Relaxed surfaces of Sc2O2S (P63/mmc)

Miller indices refer to the conventional cell with roughly a = 3.5 Å, c = 12.5 Å. A slab's termination, or an adsorbate's site, needn't be the most stable one. Unless it was free, the lattice is the bulk crystal's, which may come from another functional.

A (0001) slab (4 O, 2 S and 4 Sc atoms), relaxed in r2SCAN:
10
Lattice="3.5281 0 0 -1.7641 3.0554 0 0 0 25.8093" pbc="T T F"
O 1.764 1.018 7.411
Sc 0 2.037 7.982
S 0 0 9.77
Sc 0 2.037 11.569
O 1.764 1.018 12.087
O 0 2.037 13.722
Sc 1.764 1.018 14.24
S 0 0 16.04
Sc 1.764 1.018 17.828
O 0 2.037 18.398

A (10-10) slab (16 O, 8 S and 16 Sc atoms), relaxed in r2SCAN:
40
Lattice="3.5281 0 0 0 12.5438 0 0 0 27.1217" pbc="T T F"
S 0 3.136 7.427
O 1.764 6.847 8.47
O 1.764 11.968 8.47
Sc 1.764 1.473 8.593
Sc 1.764 4.799 8.593
Sc 0 7.392 9.399
Sc 0 11.424 9.399
O 0 0.957 9.598
O 0 5.315 9.598
S 1.764 9.408 10.184
S 1.764 3.136 10.646
O 0 7.067 11.486
O 0 11.749 11.486
Sc 0 1.361 11.615
Sc 0 4.911 11.615
Sc 1.764 7.599 12.465
Sc 1.764 11.217 12.465
O 1.764 0.826 12.598
O 1.764 5.446 12.598
S 0 9.408 13.429
S 0 3.136 13.693
O 1.764 7.098 14.524
O 1.764 11.718 14.524
Sc 1.764 1.327 14.657
Sc 1.764 4.945 14.657
Sc 0 7.633 15.506
Sc 0 11.183 15.506
O 0 0.795 15.636
O 0 5.477 15.636
S 1.764 9.408 16.476
S 1.764 3.136 16.938
O 0 7.229 17.523
O 0 11.587 17.523
Sc 0 1.12 17.723
Sc 0 5.152 17.723
Sc 1.764 7.745 18.529
Sc 1.764 11.071 18.529
O 1.764 0.576 18.651
O 1.764 5.696 18.651
S 0 9.408 19.695

A (21-30) slab (36 O, 18 S and 36 Sc atoms), relaxed in r2SCAN:
90
Lattice="9.3345 0 0 0 12.5438 0 0 0 25.2936" pbc="T T F"
S 0.338 3.136 7.229
S 5.39 9.408 7.799
O 1.835 7.018 7.896
O 1.835 11.798 7.896
Sc 1.973 1.291 8.043
Sc 1.973 4.981 8.043
O 3.89 0.774 8.282
O 3.89 5.498 8.282
Sc 3.783 7.558 8.353
Sc 3.783 11.258 8.353
S 6.198 3.136 8.463
O 7.988 6.888 8.977
O 7.988 11.928 8.977
Sc 8.007 1.429 9.113
Sc 8.007 4.843 9.113
Sc 0.562 7.455 9.381
Sc 0.562 11.361 9.381
O 0.662 0.922 9.534
O 0.662 5.35 9.534
S 2.492 9.408 9.696
S 2.723 3.136 9.798
Sc 4.685 1.363 10.054
Sc 4.685 4.909 10.054
O 4.655 7.105 10.15
O 4.655 11.71 10.15
Sc 6.677 7.525 10.401
Sc 6.677 11.29 10.401
O 6.646 0.869 10.566
O 6.646 5.403 10.566
S 8.57 9.408 10.673
S 8.689 3.136 11.026
O 1.315 7.064 11.324
O 1.315 11.752 11.324
Sc 1.363 1.358 11.431
Sc 1.363 4.913 11.431
O 3.353 0.826 11.687
O 3.353 5.446 11.687
Sc 3.311 7.601 11.704
Sc 3.311 11.215 11.704
S 5.31 9.408 11.952
S 5.359 3.136 12.103
O 7.346 7.095 12.366
O 7.346 11.72 12.366
Sc 7.333 1.329 12.482
Sc 7.333 4.943 12.482
Sc 0.001 7.601 12.811
Sc 0.001 11.215 12.811
O 9.323 0.823 12.928
O 9.323 5.448 12.928
S 1.976 9.408 13.19
S 2.024 3.136 13.342
Sc 4.023 1.329 13.59
Sc 4.023 4.943 13.59
O 3.982 7.097 13.607
O 3.982 11.718 13.607
Sc 5.971 7.63 13.863
Sc 5.971 11.185 13.863
O 6.019 0.792 13.97
O 6.019 5.48 13.97
S 7.98 9.408 14.268
S 8.098 3.136 14.62
O 0.688 7.141 14.728
O 0.688 11.674 14.728
Sc 0.657 1.253 14.893
Sc 0.657 5.018 14.893
O 2.679 0.833 15.143
O 2.679 5.439 15.143
Sc 2.649 7.635 15.24
Sc 2.649 11.181 15.24
S 4.611 9.408 15.496
S 4.842 3.136 15.597
O 6.673 7.194 15.759
O 6.673 11.622 15.759
Sc 6.772 1.183 15.913
Sc 6.772 5.089 15.913
Sc 8.662 7.7 16.181
Sc 8.662 11.115 16.181
O 8.68 0.616 16.316
O 8.68 5.656 16.316
S 1.137 9.408 16.83
Sc 3.551 1.286 16.941
Sc 3.551 4.986 16.941
O 3.444 7.046 17.011
O 3.444 11.77 17.011
Sc 5.361 7.563 17.25
Sc 5.361 11.253 17.25
O 5.5 0.746 17.397
O 5.5 5.526 17.397
S 1.945 3.136 17.494
S 6.996 9.408 18.065
